Relaxed point defects in Cs2In2SiSe6 (I4/mcm)

Each is one defect in a periodic cell, named by the atoms that it adds and removes. Nearby atoms may have rearranged, and its site needn't be the most stable one. Unless it was free, the lattice is the bulk crystal's, which may come from another functional.

Cs in place of one Se atom (Cs13In12Se35Si6, charge +2, atomic moments summing to 0.6 μB), loosely relaxed in r2SCAN:
66
Lattice="4.4405 -4.4405 -9.8504 -4.4405 4.4405 -9.8504 17.762 8.881 0" pbc="T T T"
Se 14.675 7.391 -19.507
In 8.798 4.349 -18.234
Cs 17.72 8.891 -17.349
Se 9.969 2.943 -16.366
Se 7.389 5.52 -16.368
Se 5.59 1.149 -16.186
Se 12.053 7.624 -15.947
Si 8.696 4.25 -14.971
Si 4.339 -0.104 -14.726
Si 13.379 8.946 -14.639
Se 7.39 2.943 -13.603
Se 9.981 5.54 -13.609
Se -1.23 3.208 -13.486
Se 5.651 -1.372 -13.345
Se 3.076 1.202 -13.337
Se 18.764 5.444 -13.25
Se 14.696 7.673 -13.272
Se 12.107 10.26 -13.268
Cs 8.809 0.018 -12.153
Cs 4.464 4.358 -12.151
Cs 13.231 4.671 -11.881
Cs 9.109 8.794 -11.878
Cs 17.774 8.803 -11.812
In 8.667 4.225 -11.745
In 4.424 -0.031 -11.465
In -0.056 4.38 -11.492
In 13.367 8.931 -11.416
In 17.584 4.269 -11.264
Se 3.048 7.48 -10.248
Se 10.283 3.01 -10.082
Se 7.443 5.842 -10.088
Se 14.749 1.423 -9.857
Se 5.917 1.46 -9.903
Se 1.264 2.891 -9.83
Se -1.546 5.702 -9.833
Se 11.827 7.388 -9.844
Se 3.072 -1.38 -9.691
Se 16.263 5.803 -9.66
Se 14.652 10.213 -9.575
In 9.82 5.388 -9.034
Cs 8.951 -0.336 -8.177
Cs 4.106 4.503 -8.177
In 4.549 0.088 -8.146
In -0.198 4.242 -8.139
In 17.752 4.442 -8.006
In 13.178 8.738 -8.032
Cs 13.439 4.189 -7.639
Cs 8.629 9.011 -7.633
Cs 17.776 8.849 -7.5
Se 10.583 6.148 -6.595
Se 5.954 -1.079 -6.268
Se 3.378 1.503 -6.275
Se -1.432 3.011 -6.198
Se 19.085 5.772 -6.214
Se 14.437 7.398 -6.18
Se 11.839 9.998 -6.18
Cs 7.65 3.208 -6.147
Si 4.567 0.118 -4.894
Si 13.085 8.645 -4.852
Si 10.143 5.702 -4.454
Se 10.562 3.576 -3.729
Se 8.017 6.117 -3.724
Se 5.798 1.35 -3.393
Se 11.769 7.331 -3.361
Cs 17.683 8.894 -1.96
In 9.005 4.558 -1.821

Si in place of one Se atom (Cs12In12Se35Si7, charge -2), relaxed in r2SCAN:
66
Lattice="4.4405 -4.4405 -9.8504 -4.4405 4.4405 -9.8504 17.762 8.881 0" pbc="T T T"
In 8.856 4.412 -18.04
Cs 0.012 0.152 -17.643
Se 5.688 1.245 -16.179
Se 10.169 3.148 -16.169
Se 7.592 5.728 -16.172
Se 12.021 7.579 -16.157
Si 4.382 -0.064 -14.773
Si 8.883 4.442 -14.777
Si 13.318 8.876 -14.772
Se 5.667 -1.341 -13.443
Se 3.102 1.22 -13.445
Se 7.587 3.149 -13.402
Se 10.165 5.724 -13.373
Se 19.044 5.72 -13.388
Se 14.622 7.601 -13.382
Se 12.043 10.18 -13.383
Se -1.351 3.088 -13.329
Cs 8.766 -0.066 -12.002
Cs 4.371 4.322 -12.006
Cs 13.308 4.439 -11.969
Cs 8.881 8.866 -11.971
Cs 0.155 0.009 -11.914
In -0.032 4.405 -11.509
In 8.836 4.399 -11.5
In 17.763 4.441 -11.519
In 13.359 8.918 -11.514
In 4.664 0.221 -11.405
Se 3.054 -1.388 -9.854
Se 14.725 1.4 -9.853
Se 1.423 3.013 -9.852
Se 19.139 2.989 -9.852
Se 10.371 3.09 -9.852
Se 16.311 5.816 -9.851
Se -1.423 5.859 -9.852
Se 7.527 5.935 -9.852
Se 3.009 7.448 -9.851
Se 11.933 7.493 -9.851
Se 14.766 10.325 -9.852
Si 6.101 1.662 -9.849
In 4.658 0.22 -8.298
In -0.03 4.405 -8.195
In 8.833 4.396 -8.205
In 17.762 4.439 -8.183
In 13.358 8.919 -8.189
Cs 0.152 0.006 -7.796
Cs 8.764 -0.069 -7.694
Cs 4.37 4.321 -7.693
Cs 13.307 4.441 -7.735
Cs 8.883 8.866 -7.734
Se -1.346 3.089 -6.371
Se 5.66 -1.343 -6.258
Se 3.095 1.217 -6.259
Se 7.585 3.146 -6.303
Se 10.163 5.72 -6.332
Se 19.043 5.719 -6.315
Se 14.622 7.602 -6.321
Se 12.044 10.182 -6.32
Si 4.375 -0.066 -4.929
Si 8.88 4.44 -4.928
Si 13.319 8.877 -4.931
Se 5.684 1.245 -3.527
Se 10.166 3.145 -3.536
Se 7.589 5.724 -3.533
Se 12.022 7.581 -3.546
Cs 0.012 0.154 -2.064
In 8.855 4.41 -1.666

In in place of one Se atom (Cs12In13Se35Si6, charge +1), relaxed in r2SCAN:
66
Lattice="4.4405 -4.4405 -9.8504 -4.4405 4.4405 -9.8504 17.762 8.881 0" pbc="T T T"
In 8.991 4.54 -18.047
Cs 0.003 0.132 -17.621
Se 5.618 1.175 -16.284
Se 10.303 3.276 -16.154
Se 7.72 5.86 -16.162
Se 12.058 7.615 -16.085
Si 4.358 -0.084 -14.848
Si 8.862 4.423 -14.808
Si 13.395 8.95 -14.774
Se 7.411 2.979 -13.74
Se 5.729 -1.29 -13.5
Se 3.143 1.292 -13.511
Se -1.405 3.028 -13.378
Se 14.716 7.696 -13.392
Se 12.139 10.273 -13.393
Se 19.08 5.756 -13.334
Se 9.967 5.527 -13.091
Cs 8.974 -0.194 -12.386
Cs 4.251 4.532 -12.379
Cs 13.436 4.605 -12.049
Cs 9.046 8.995 -12.049
Cs 0.141 -0.007 -11.937
In 4.827 0.399 -11.697
In 8.466 4.03 -11.64
In -0.142 4.289 -11.471
In 17.749 4.428 -11.528
In 13.43 8.989 -11.517
Se 3.527 -0.906 -9.854
In 6.379 1.951 -9.851
Se 1.379 2.935 -9.854
Se 19.168 3.027 -9.853
Se -1.497 5.805 -9.853
Se 16.346 5.844 -9.852
Se 3.132 7.565 -9.851
Se 11.996 7.552 -9.855
Se 14.836 10.394 -9.85
Se 14.857 1.523 -9.848
Se 9.297 2.271 -9.85
Se 6.713 4.87 -9.849
In -0.138 4.292 -8.237
In 17.752 4.429 -8.178
In 13.427 8.985 -8.188
In 8.467 4.03 -8.06
In 4.827 0.4 -8.006
Cs 0.135 -0.007 -7.772
Cs 13.436 4.599 -7.657
Cs 9.041 8.993 -7.66
Cs 8.966 -0.187 -7.307
Cs 4.254 4.529 -7.313
Se 9.969 5.529 -6.611
Se 19.085 5.758 -6.374
Se -1.397 3.033 -6.326
Se 14.711 7.691 -6.312
Se 12.134 10.268 -6.313
Se 5.719 -1.299 -6.208
Se 3.136 1.286 -6.195
Se 7.415 2.98 -5.957
Si 4.35 -0.091 -4.86
Si 8.865 4.426 -4.891
Si 13.389 8.946 -4.932
Se 12.053 7.612 -3.618
Se 10.306 3.279 -3.545
Se 7.724 5.863 -3.537
Se 5.615 1.168 -3.427
Cs 0.002 0.14 -2.088
In 8.993 4.542 -1.652

In in place of one Se atom (Cs12In13Se35Si6, charge +3), loosely relaxed in r2SCAN:
66
Lattice="4.4405 -4.4405 -9.8504 -4.4405 4.4405 -9.8504 17.762 8.881 0" pbc="T T T"
Se 14.646 7.382 -19.592
In 8.863 4.409 -18.257
Cs 17.727 8.756 -17.371
Se 10.034 3.015 -16.374
Se 7.466 5.576 -16.372
Se 5.643 1.203 -16.06
Se 12.063 7.648 -16.019
Si 8.799 4.345 -14.977
Si 13.382 8.958 -14.7
Si 4.399 -0.029 -14.577
Se 10.108 5.661 -13.641
Se 7.534 3.073 -13.524
Se -1.413 3.034 -13.289
Se 18.738 5.411 -13.301
Se 14.684 7.668 -13.33
Se 12.099 10.253 -13.315
Se 5.724 -1.283 -13.186
Se 3.149 1.303 -13.189
Cs 8.991 0.088 -12.256
Cs 4.554 4.565 -12.28
Cs 13.283 4.671 -11.93
Cs 9.121 8.842 -11.914
Cs 17.788 8.749 -11.839
In 8.853 4.401 -11.732
In 13.327 8.887 -11.483
In 4.414 -0.012 -11.327
In -0.201 4.237 -11.293
In 17.566 4.258 -11.332
Se 3.11 7.541 -10.284
Se 10.419 3.162 -10.003
Se 7.607 5.968 -10.007
Se 14.792 1.463 -9.934
Se 16.244 5.783 -9.751
Se 11.794 7.342 -9.841
Se 2.937 -1.488 -9.712
Se 1.234 2.852 -9.663
Se -1.584 5.677 -9.666
Se 14.632 10.182 -9.683
Se 5.806 1.374 -9.575
In 9.783 5.34 -8.82
Cs 9.003 -0.276 -8.12
In 4.3 -0.126 -8.053
In 17.756 4.459 -8.074
Cs 4.163 4.562 -8.125
In 13.184 8.726 -8.109
In -0.169 4.271 -7.97
Cs 13.485 4.192 -7.699
Cs 8.642 9.064 -7.682
Cs 17.632 8.861 -7.52
Se 10.743 6.307 -6.633
Se 19.092 5.789 -6.279
Se 14.472 7.409 -6.258
Se 11.868 10.022 -6.264
In 6.335 1.897 -6.214
Se 5.803 -1.159 -6.128
Se 3.28 1.375 -6.12
Se -1.39 3.065 -6.005
Si 13.094 8.643 -4.955
Si 4.357 -0.081 -4.685
Si 10.118 5.673 -4.557
Se 10.598 3.603 -3.838
Se 8.043 6.146 -3.838
Se 11.755 7.306 -3.531
Se 5.635 1.185 -3.264
Cs 17.63 8.914 -1.976
In 9.048 4.606 -1.904

In in place of one Se atom (Cs12In13Se35Si6, charge -1), loosely relaxed in r2SCAN:
66
Lattice="4.4405 -4.4405 -9.8504 -4.4405 4.4405 -9.8504 17.762 8.881 0" pbc="T T T"
In 8.881 4.429 -18.013
Cs 0.003 0.035 -17.559
Se 5.719 1.277 -16.179
Se 12.031 7.587 -16.182
Se 10.119 3.086 -16.145
Se 7.534 5.672 -16.15
Si 4.445 0.006 -14.76
Si 8.859 4.415 -14.76
Si 13.322 8.881 -14.796
Se 10.188 5.745 -13.454
Se 5.758 -1.259 -13.377
Se 3.175 1.323 -13.385
Se -1.224 3.217 -13.409
Se 19.061 5.738 -13.394
Se 14.623 7.606 -13.403
Se 12.044 10.179 -13.403
Se 7.595 3.153 -13.349
Cs 0.016 0.035 -11.981
Cs 8.977 0.11 -12.038
Cs 4.552 4.536 -12.031
Cs 13.321 4.466 -11.911
Cs 8.898 8.87 -11.912
In 4.484 0.055 -11.508
In 17.761 4.435 -11.532
In 0.067 4.505 -11.481
In 8.945 4.494 -11.497
In 13.335 8.895 -11.527
Se 10.377 3.02 -9.96
Se 5.914 1.482 -9.875
Se 19.199 3.044 -9.863
Se 7.472 5.914 -9.947
Se 16.369 5.874 -9.863
Se 3.046 7.484 -9.877
Se 11.92 7.476 -9.87
Se 14.753 10.312 -9.854
Se 3.077 -1.357 -9.818
Se 1.377 2.967 -9.788
Se -1.473 5.816 -9.79
Se 14.782 1.451 -9.736
In 4.517 0.088 -8.18
In 8.529 4.061 -8.197
In -0.051 4.389 -8.153
In 17.757 4.433 -8.198
In 13.325 8.883 -8.196
Cs 8.954 -0.077 -7.971
Cs 4.363 4.513 -7.969
Cs 0.032 0 -7.711
Cs 13.163 4.423 -7.675
Cs 8.868 8.718 -7.677
Se 10.019 5.578 -6.428
Se 5.783 -1.239 -6.315
Se 3.19 1.345 -6.31
Se 19.056 5.735 -6.329
Se 14.618 7.597 -6.324
Se 12.04 10.175 -6.323
Se -1.315 3.123 -6.249
In 7.049 2.627 -6.04
Si 4.506 0.069 -4.932
Si 8.801 4.373 -4.895
Si 13.326 8.883 -4.932
Se 12.031 7.586 -3.555
Se 5.814 1.374 -3.532
Se 10.276 3.241 -3.459
Se 7.686 5.853 -3.452
Cs 0.036 0.016 -2.131
In 8.956 4.519 -1.636

In in place of one Se atom (Cs12In13Se35Si6, charge -3), relaxed in r2SCAN:
66
Lattice="4.4405 -4.4405 -9.8504 -4.4405 4.4405 -9.8504 17.762 8.881 0" pbc="T T T"
Se 2.712 1.403 -19.581
In 8.837 4.484 -17.947
Cs 17.645 8.793 -17.719
Se 5.553 1.233 -16.348
Se 10.036 3.036 -16.129
Se 12.008 7.544 -16.09
Se 7.489 5.662 -16.036
Si 4.345 0.009 -14.88
Si 8.853 4.378 -14.704
Si 13.302 8.851 -14.718
Se 5.722 -1.238 -13.526
Se 3.158 1.381 -13.48
Se 10.215 5.686 -13.397
Se 7.634 3.093 -13.281
Se -0.802 3.599 -13.273
Se 19.058 5.697 -13.316
Se 14.609 7.593 -13.319
Se 12.032 10.161 -13.325
Cs 9.158 -0.036 -12.257
Cs -0.001 0.282 -12.065
Cs 4.622 4.568 -12.095
Cs 8.922 8.799 -11.796
Cs 13.36 4.526 -11.743
In 4.439 0.033 -11.646
In 17.767 4.418 -11.452
In 8.994 4.413 -11.413
In 0.706 5.107 -11.371
In 13.298 8.86 -11.443
Se 2.941 -1.391 -10.04
Se 5.86 1.412 -9.985
Se 10.453 2.916 -9.948
Se 7.524 5.828 -9.883
Se 3.039 7.639 -9.882
Se 19.145 2.975 -9.778
Se 16.37 5.855 -9.779
Se 11.885 7.429 -9.791
Se 14.714 10.245 -9.766
Se 1.17 2.727 -9.663
Se 14.871 1.502 -9.589
In 4.414 -0.038 -8.353
In -0.319 4.292 -8.304
Cs 3.984 4.492 -8.261
In 8.528 3.845 -8.094
In 17.718 4.384 -8.118
In 13.294 8.824 -8.106
Cs 8.694 -0.061 -7.772
Cs 0.073 0.013 -7.62
Cs 13.154 4.351 -7.614
Cs 8.79 8.613 -7.58
Se 5.573 -1.536 -6.582
Se 10.084 5.553 -6.451
Se 3.308 1.32 -6.436
Se 19.038 5.689 -6.254
Se -1.491 3.094 -6.241
Se 14.603 7.548 -6.245
Se 12.004 10.103 -6.234
In 6.526 3.608 -5.908
Si 4.762 0.064 -5.139
Si 8.862 4.443 -4.847
Si 13.317 8.834 -4.841
Se 6.597 1.234 -4.515
Se 12.027 7.543 -3.457
Se 10.342 3.312 -3.382
Se 7.916 6.05 -3.38
Cs 0.333 0.024 -2.242
In 9.058 4.632 -1.564

In in place of one Se atom (Cs12In13Se35Si6, charge +2, atomic moments summing to 0.5 μB), relaxed in r2SCAN:
66
Lattice="4.4405 -4.4405 -9.8504 -4.4405 4.4405 -9.8504 17.762 8.881 0" pbc="T T T"
In 9.009 4.558 -18.045
Cs -0.007 0.056 -17.609
Se 5.63 1.186 -16.276
Se 7.737 5.871 -16.151
Se 10.316 3.291 -16.143
Se 12.069 7.627 -16.093
Si 4.39 -0.054 -14.833
Si 8.867 4.427 -14.805
Si 13.403 8.961 -14.782
Se 7.41 2.972 -13.731
Se 5.769 -1.266 -13.457
Se 3.17 1.328 -13.466
Se -1.382 3.05 -13.433
Se 14.712 7.701 -13.397
Se 12.14 10.274 -13.402
Se 19.096 5.771 -13.326
Se 9.974 5.534 -13.085
Cs 9.05 -0.18 -12.39
Cs 4.262 4.605 -12.388
Cs 13.461 4.618 -12.047
Cs 9.059 9.021 -12.047
Cs 0.062 -0.014 -11.948
In 8.481 4.047 -11.651
In 4.651 0.219 -11.649
In -0.146 4.287 -11.481
In 17.763 4.439 -11.522
In 13.418 8.983 -11.52
Se 3.356 -1.081 -9.857
Se 14.867 1.533 -9.85
Se 1.362 2.933 -9.854
Se 19.187 3.039 -9.852
Se -1.5 5.793 -9.853
Se 16.363 5.862 -9.852
Se 3.144 7.576 -9.851
Se 11.99 7.553 -9.854
Se 14.83 10.394 -9.851
In 6.405 1.971 -9.849
Se 9.251 2.25 -9.85
Se 6.689 4.821 -9.85
In -0.143 4.289 -8.226
In 17.764 4.44 -8.181
In 13.415 8.981 -8.184
In 4.645 0.214 -8.058
In 8.483 4.048 -8.05
Cs 0.056 -0.015 -7.761
Cs 13.461 4.615 -7.659
Cs 9.055 9.02 -7.66
Cs 9.042 -0.175 -7.302
Cs 4.267 4.6 -7.304
Se 9.976 5.535 -6.616
Se 19.099 5.772 -6.379
Se 5.76 -1.274 -6.25
Se -1.376 3.054 -6.271
Se 14.708 7.698 -6.307
Se 12.136 10.27 -6.302
Se 3.162 1.321 -6.242
Se 7.412 2.974 -5.969
Si 4.383 -0.059 -4.874
Si 8.87 4.428 -4.896
Si 13.399 8.958 -4.922
Se 10.317 3.291 -3.558
Se 7.738 5.872 -3.55
Se 12.066 7.625 -3.61
Se 5.626 1.181 -3.435
Cs -0.007 0.064 -2.099
In 9.011 4.559 -1.656

In in place of one Se atom (Cs12In13Se35Si6, charge -2, atomic moments summing to 0.5 μB), loosely relaxed in r2SCAN:
66
Lattice="4.4405 -4.4405 -9.8504 -4.4405 4.4405 -9.8504 17.762 8.881 0" pbc="T T T"
Se 2.767 1.408 -19.587
In 8.844 4.434 -17.946
Cs 17.66 8.804 -17.719
Se 5.588 1.241 -16.349
Se 10.073 2.999 -16.136
Se 11.998 7.559 -16.078
Se 7.51 5.63 -16.046
Si 4.365 0.015 -14.892
Si 8.864 4.335 -14.724
Si 13.304 8.862 -14.709
Se 5.736 -1.233 -13.535
Se 3.167 1.382 -13.496
Se 10.218 5.65 -13.411
Se 7.62 3.047 -13.318
Se -0.825 3.567 -13.295
Se 19.073 5.706 -13.302
Se 14.61 7.599 -13.313
Se 12.033 10.171 -13.317
Cs 9.068 -0.113 -12.208
Cs 0.01 0.256 -12.05
Cs 4.574 4.517 -12.09
Cs 8.919 8.824 -11.83
In 4.443 0.034 -11.663
Cs 13.388 4.565 -11.711
In 8.958 4.387 -11.488
In 17.777 4.43 -11.442
In 0.691 5.057 -11.364
In 13.309 8.877 -11.437
Se 2.961 -1.392 -10.052
Se 5.876 1.416 -10.001
Se 10.344 2.92 -9.892
Se 7.497 5.823 -9.931
Se 3.019 7.588 -9.868
Se 19.133 2.966 -9.77
Se 16.369 5.855 -9.77
Se 11.887 7.455 -9.775
Se 14.734 10.264 -9.769
Se 1.24 2.741 -9.651
Se 14.839 1.49 -9.589
In 4.419 -0.03 -8.376
In -0.278 4.285 -8.298
In 8.542 4.015 -8.21
Cs 4.049 4.473 -8.185
In 17.723 4.392 -8.109
In 13.318 8.855 -8.102
Cs 8.722 -0.111 -7.825
Cs 0.058 0.005 -7.631
Cs 13.165 4.378 -7.558
Cs 8.825 8.722 -7.578
Se 5.61 -1.496 -6.597
Se 3.296 1.327 -6.459
Se 9.978 5.551 -6.441
Se -1.467 3.1 -6.252
Se 19.044 5.691 -6.249
Se 14.607 7.559 -6.237
Se 12.025 10.13 -6.227
In 6.847 3.338 -6.037
Si 4.705 0.049 -5.161
Si 8.792 4.543 -4.758
Si 13.33 8.854 -4.834
Se 6.483 1.291 -4.428
Se 12.027 7.565 -3.456
Se 10.251 3.344 -3.392
Se 7.813 6.082 -3.315
Cs 0.317 0.021 -2.236
In 8.996 4.635 -1.525

In in place of one Cs atom (Cs11In13Se36Si6, charge +2), relaxed in r2SCAN:
66
Lattice="4.4405 -4.4405 -9.8504 -4.4405 4.4405 -9.8504 17.762 8.881 0" pbc="T T T"
In 8.89 4.445 -18.038
Se 2.565 -1.024 -16.253
Se 15.193 9.903 -16.265
In -0.001 0.001 -16.189
Se 5.388 1.34 -16.194
Se 1.049 2.542 -16.201
Se 10.176 3.151 -16.162
Se 7.602 5.732 -16.159
Se 16.714 6.338 -16.206
Se 12.366 7.541 -16.197
Si 4.074 0.131 -14.789
Si 8.89 4.441 -14.776
Si 13.684 8.755 -14.798
Se 5.339 -1.386 -13.669
Se 12.422 10.272 -13.675
Se 7.616 3.123 -13.393
Se 10.168 5.76 -13.395
Se 2.948 1.355 -13.258
Se -1.448 2.891 -13.328
Se 19.213 5.985 -13.336
Se 14.817 7.534 -13.27
Cs 8.897 -0.143 -12.219
Cs 8.882 9.023 -12.233
Cs 13.247 4.433 -11.924
Cs 4.533 4.454 -11.919
In 4.275 -0.192 -11.583
Cs 0.003 -0.003 -11.601
In 17.817 4.615 -11.556
In 13.491 9.078 -11.591
In -0.05 4.26 -11.549
In 8.891 4.444 -11.522
Se 2.842 -1.633 -9.932
Se 5.8 1.048 -9.881
Se 14.754 1.433 -9.851
Se 7.461 5.84 -9.854
Se 3.026 7.458 -9.85
Se 11.967 7.834 -9.892
Se 14.923 10.516 -9.935
Se 10.316 3.049 -9.849
Se 1.21 2.984 -9.662
Se 16.55 5.891 -9.675
In 4.341 -0.364 -8.285
In 18.045 4.283 -8.293
In -0.292 4.592 -8.287
In 13.422 9.245 -8.292
In 8.886 4.445 -8.178
Cs 8.917 0.101 -7.84
Cs 8.858 8.786 -7.847
Cs 4.336 4.437 -7.63
Cs 13.421 4.45 -7.644
Cs 0.002 -0.001 -7.492
Se 3.244 0.985 -6.36
Se 14.52 7.893 -6.369
Se 7.57 3.165 -6.31
Se 10.2 5.726 -6.309
Si 4.316 -0.4 -4.912
Si 8.885 4.445 -4.927
Si 13.448 9.276 -4.92
Se 5.771 0.83 -3.684
Se 11.997 8.043 -3.692
Se 10.168 3.151 -3.541
Se 7.605 5.736 -3.538
Cs 0.002 0.002 -1.894
In 8.891 4.445 -1.659
Se 3 1.508 -0.274
Se 14.765 7.37 -0.276

In in place of one Cs atom (Cs11In13Se36Si6, charge +1, atomic moments summing to 0.6 μB), relaxed in r2SCAN:
66
Lattice="4.4405 -4.4405 -9.8504 -4.4405 4.4405 -9.8504 17.762 8.881 0" pbc="T T T"
In 8.891 4.446 -18.053
Se 1.119 2.691 -16.252
Se 16.643 6.184 -16.257
Se 5.468 1.3 -16.19
Se 10.184 3.159 -16.179
Se 7.595 5.727 -16.176
Se 12.295 7.582 -16.193
In 17.757 8.88 -15.652
Si 4.129 0.049 -14.828
Si 8.89 4.442 -14.792
Si 13.633 8.834 -14.831
Se 5.407 -1.38 -13.595
Se 12.356 10.263 -13.597
Se -1.345 2.932 -13.367
Se 7.614 3.129 -13.406
Se 10.167 5.753 -13.405
Se 19.105 5.949 -13.369
Se 2.932 1.296 -13.343
Se 14.835 7.588 -13.349
Cs 8.869 -0.131 -12.218
Cs 8.905 9.012 -12.221
Cs 4.502 4.401 -11.941
Cs 13.273 4.485 -11.938
In 4.267 -0.141 -11.586
Cs 0.003 0 -11.561
In 0.005 4.309 -11.569
In 17.755 4.57 -11.572
In 13.499 9.023 -11.589
In 8.89 4.441 -11.531
Se 2.855 -1.568 -9.917
Se 5.777 1.159 -9.907
Se 14.754 1.431 -9.864
Se 10.309 3.035 -9.862
Se 7.467 5.845 -9.865
Se 3.026 7.462 -9.863
Se 11.991 7.718 -9.913
Se 14.908 10.449 -9.919
Se 1.286 3.01 -9.713
Se 16.474 5.873 -9.718
In 4.358 -0.282 -8.275
In 18.004 4.325 -8.286
In -0.245 4.557 -8.282
In 13.409 9.16 -8.279
In 8.887 4.44 -8.193
Cs 8.864 0.047 -7.821
Cs 8.91 8.837 -7.826
Cs 4.349 4.427 -7.669
Cs 13.418 4.457 -7.673
Cs 0.001 0.003 -7.462
Se -1.753 3.351 -6.438
Se 19.513 5.533 -6.444
Se 3.247 1.067 -6.344
Se 7.574 3.165 -6.321
Se 10.198 5.72 -6.324
Se 14.519 7.813 -6.345
Si 4.41 -0.317 -4.954
Si 13.353 9.196 -4.957
Si 8.887 4.444 -4.935
Se 5.808 0.951 -3.673
Se 11.957 7.925 -3.677
Se 10.163 3.144 -3.547
Se 7.612 5.745 -3.547
Cs -0.001 0.001 -1.829
In 8.889 4.446 -1.67
Se 3.046 1.51 -0.254
Se 14.717 7.373 -0.256

Si in place of one In atom (Cs24In23Se72Si13, charge +1), relaxed in r2SCAN:
132
Lattice="13.3215 4.4405 9.8504 4.4405 13.3215 -9.8504 -4.4405 13.3215 9.8504" pbc="T T T"
Cs 4.426 13.212 -7.728
Se 3.132 10.132 -6.323
Si 4.438 17.761 -5.018
Se 3.151 16.476 -3.675
Se 5.724 19.05 -3.678
Se 5.723 10.17 -3.553
Se 7.57 14.634 -3.586
Se 12.032 16.478 -3.562
Se 3.146 7.578 -3.524
Cs 4.44 13.317 -2.117
Cs 8.884 17.762 -2.112
In 4.438 17.766 -1.763
In 4.45 8.885 -1.672
In 8.856 13.35 -1.689
In 13.315 17.75 -1.681
Se 5.845 16.358 -0.099
Se 3.029 19.174 -0.098
Se 5.852 7.456 -0.005
Se 3.02 10.284 -0.006
Se 7.455 11.921 -0.019
Se 1.421 14.762 -0.018
Se 10.288 14.752 -0.024
Se 14.748 16.351 -0.013
Se 11.918 19.184 -0.014
Se 7.445 20.778 0.001
Se 1.422 23.583 -0.013
Se 1.29 5.73 0.345
In 8.889 13.322 1.649
In 4.438 17.768 1.595
Si -0.002 4.439 1.718
In 4.45 8.883 1.664
In 0.002 13.357 1.656
In 13.321 17.754 1.652
In 0.001 22.174 1.66
In 8.856 22.194 1.679
Cs 4.55 4.455 2.126
Cs 8.891 8.887 2.092
Cs 0.014 8.986 2.129
Cs 4.453 13.322 2.102
Cs 13.321 13.312 2.095
Cs -0.007 17.771 2.108
Cs 8.883 17.755 2.104
Cs 4.437 22.2 2.115
Cs 13.214 22.184 2.131
Se 1.213 3.227 3.263
Se -1.216 5.653 3.261
Se 7.63 5.754 3.523
Se 3.143 7.59 3.519
Se 5.735 10.163 3.54
Se 10.174 12.032 3.533
Se 1.304 12.063 3.516
Se -1.295 14.628 3.542
Se 7.594 14.615 3.513
Se 3.152 16.482 3.473
Se 12.04 16.469 3.529
Se 5.733 19.05 3.469
Se 14.616 19.058 3.51
Se 1.288 20.89 3.538
Se 3.146 25.352 3.518
Se 10.142 20.9 3.553
Se 7.583 23.495 3.556
Si 4.43 8.876 4.92
Si 0.007 13.332 4.913
Si 8.877 13.329 4.91
Si 4.448 17.763 4.87
Si 13.327 17.773 4.909
Si -0.007 22.183 4.922
Si 8.868 22.201 4.948
Si 4.435 26.648 4.902
Si 13.325 8.881 5.008
Se 10.186 5.732 6.322
Se 5.702 7.571 6.311
Se 3.137 10.167 6.304
Se -1.276 12.024 6.293
Se 7.582 12.04 6.295
Se 1.302 14.616 6.303
Se 10.165 14.621 6.299
Se 5.731 16.47 6.262
Se 14.63 16.499 6.301
Se 3.17 19.06 6.266
Se 12.034 19.066 6.292
Se 7.582 20.916 6.346
Se 10.168 23.483 6.339
Se 14.637 25.328 6.269
Se 5.712 25.369 6.309
Se 12.04 10.164 6.443
Cs 0.007 8.885 7.74
Cs 8.816 8.885 7.701
Cs 4.44 13.325 7.724
Cs 13.318 13.386 7.7
Cs 0.07 17.761 7.701
Cs 8.877 17.767 7.719
Cs 4.431 22.212 7.724
Cs 13.314 22.194 7.738
Cs 8.874 26.641 7.719
In 4.46 17.77 8.144
In 4.417 8.874 8.183
In 0.001 13.324 8.167
In 8.877 13.323 8.168
In 13.323 17.783 8.169
In 8.878 22.203 8.223
In 13.341 26.595 8.169
In 13.325 8.881 8.289
Se 1.415 11.904 9.831
Se 10.302 11.9 9.828
Se -1.424 14.739 9.83
Se 7.466 14.736 9.84
Se 3.045 16.362 9.826
Se 11.911 16.37 9.842
Se 5.872 19.184 9.82
Se 11.915 25.195 9.837
Se 5.837 10.281 9.854
Se 10.293 20.796 9.904
Se 7.474 23.616 9.908
Se 12.032 7.59 10.191
In -0.001 13.317 11.495
In 8.881 13.316 11.499
In 4.468 17.771 11.498
In 8.885 22.205 11.582
Cs 8.88 17.771 11.95
Cs 4.443 13.322 11.954
Se 7.59 12.022 13.369
Se 1.292 14.609 13.365
Se 10.167 14.611 13.373
Se 5.752 16.48 13.378
Se 7.6 20.918 13.476
Se 10.17 23.491 13.477
Si 8.887 13.307 14.754
Si 4.46 17.771 14.764
Se 7.602 14.575 16.164
Se 10.169 20.919 16.294
Cs 8.894 17.69 17.551
